Relaxed structures: Ba2CN2Br2

In Ba2CN2Br2, a fraction x of the N atoms was replaced by P. Every composition used one cell of 7 atoms with 2 of these sites, and the atoms and the lattice relaxed.

Ba2CN2Br2 (C2/m), relaxed in r2SCAN (VASP):
{"group": "C2/m", "cell": {"a": 10.374, "b": 4.678, "c": 7.774, "beta": 96.37}, "sites": [["Ba", "4i", 0.1764, 0.5, 0.7853], ["Br", "4i", 0.1338, 0.5, 0.3477], ["C", "2a", 0, 0, 0], ["N", "4i", 0.1105, 0, 0.9549]]}

Ba2CN2Br2 (C2/m), relaxed in PBEsol (VASP):
{"group": "C2/m", "cell": {"a": 10.271, "b": 4.612, "c": 7.663, "beta": 96.56}, "sites": [["Ba", "4i", 0.1768, 0.5, 0.784], ["Br", "4i", 0.1334, 0.5, 0.3484], ["C", "2a", 0, 0, 0], ["N", "4i", 0.112, 0, 0.9543]]}

Ba2CN2Br2 (C2/m), relaxed in vdW-DF3-opt2 (Quantum ESPRESSO):
{"group": "C2/m", "cell": {"a": 10.394, "b": 4.638, "c": 7.693, "beta": 96.59}, "sites": [["Ba", "4i", 0.1765, 0.5, 0.7837], ["Br", "4i", 0.1324, 0.5, 0.3465], ["C", "2a", 0, 0, 0], ["N", "4i", 0.1108, 0, 0.9542]]}

Ba2CN2Br2 (C2/m), relaxed in r2SCAN50 (VASP):
{"group": "C2/m", "cell": {"a": 10.305, "b": 4.649, "c": 7.755, "beta": 96.36}, "sites": [["Ba", "4i", 0.1768, 0.5, 0.7854], ["Br", "4i", 0.1338, 0.5, 0.3488], ["C", "2a", 0, 0, 0], ["N", "4i", 0.1099, 0, 0.9558]]}

Ba2CN2Br2 (C2/m), relaxed in LDA (SIESTA):
{"group": "C2/m", "cell": {"a": 10.243, "b": 4.563, "c": 7.496, "beta": 96.57}, "sites": [["Ba", "4i", 0.175, 0.5, 0.7829], ["Br", "4i", 0.1333, 0.5, 0.3456], ["C", "2a", 0, 0, 0], ["N", "4i", 0.1142, 0, 0.9542]]}

Ba2CPNBr2 (Cm), relaxed in PBEsol (VASP):
{"group": "Cm", "cell": {"a": 9.514, "b": 5.046, "c": 8.684, "beta": 100.69}, "sites": [["Ba", "2a", 0.1901, 0.5, 0.7678], ["Ba", "2a", 0.2753, 0, 0.247], ["Br", "2a", 0.1284, 0.5, 0.3796], ["Br", "2a", 0.3556, 0, 0.6389], ["C", "2a", 0.0252, 0, 0.9746], ["N", "2a", 0.1173, 0, 0.8947], ["P", "2a", 0.4081, 0.5, 0.0975]]}

Ba2CPNBr2 (Cm), relaxed in vdW-DF3-opt2 (Quantum ESPRESSO):
{"group": "Cm", "cell": {"a": 9.616, "b": 5.081, "c": 8.736, "beta": 100.54}, "sites": [["Ba", "2a", 0.19, 0.5, 0.7681], ["Ba", "2a", 0.2765, 0, 0.2469], ["Br", "2a", 0.1285, 0.5, 0.3794], ["Br", "2a", 0.3567, 0, 0.6403], ["C", "2a", 0.0246, 0, 0.974], ["N", "2a", 0.1159, 0, 0.8943], ["P", "2a", 0.4079, 0.5, 0.0968]]}

Ba2CPNBr2 (Cm), relaxed in r2SCAN50 (VASP):
{"group": "Cm", "cell": {"a": 9.503, "b": 5.14, "c": 8.847, "beta": 99.96}, "sites": [["Ba", "2a", 0.191, 0.5, 0.7683], ["Ba", "2a", 0.2789, 0, 0.2494], ["Br", "2a", 0.1335, 0.5, 0.3834], ["Br", "2a", 0.3551, 0, 0.6409], ["C", "2a", 0.0236, 0, 0.9721], ["N", "2a", 0.1103, 0, 0.891], ["P", "2a", 0.4075, 0.5, 0.0949]]}

Ba2CPNBr2 (Cm), relaxed in LDA (SIESTA):
{"group": "Cm", "cell": {"a": 9.437, "b": 5.001, "c": 8.522, "beta": 100.98}, "sites": [["Ba", "2a", 0.1898, 0.5, 0.7685], ["Ba", "2a", 0.2738, 0, 0.2456], ["Br", "2a", 0.1268, 0.5, 0.3787], ["Br", "2a", 0.3549, 0, 0.6384], ["C", "2a", 0.025, 0, 0.9741], ["N", "2a", 0.1207, 0, 0.8929], ["P", "2a", 0.409, 0.5, 0.1018]]}

Ba2CP2Br2 (C2/m), relaxed in PBEsol (VASP):
{"group": "C2/m", "cell": {"a": 9.196, "b": 5.485, "c": 9.12, "beta": 104.37}, "sites": [["Ba", "4i", 0.228, 0.5, 0.7454], ["Br", "4i", 0.1397, 0.5, 0.3712], ["C", "2a", 0, 0, 0], ["P", "4i", 0.1119, 0, 0.8846]]}

Ba2CP2Br2 (C2/m), relaxed in vdW-DF3-opt2 (Quantum ESPRESSO):
{"group": "C2/m", "cell": {"a": 9.277, "b": 5.538, "c": 9.17, "beta": 104.2}, "sites": [["Ba", "4i", 0.2267, 0.5, 0.7455], ["Br", "4i", 0.1404, 0.5, 0.3711], ["C", "2a", 0, 0, 0], ["P", "4i", 0.1103, 0, 0.8836]]}
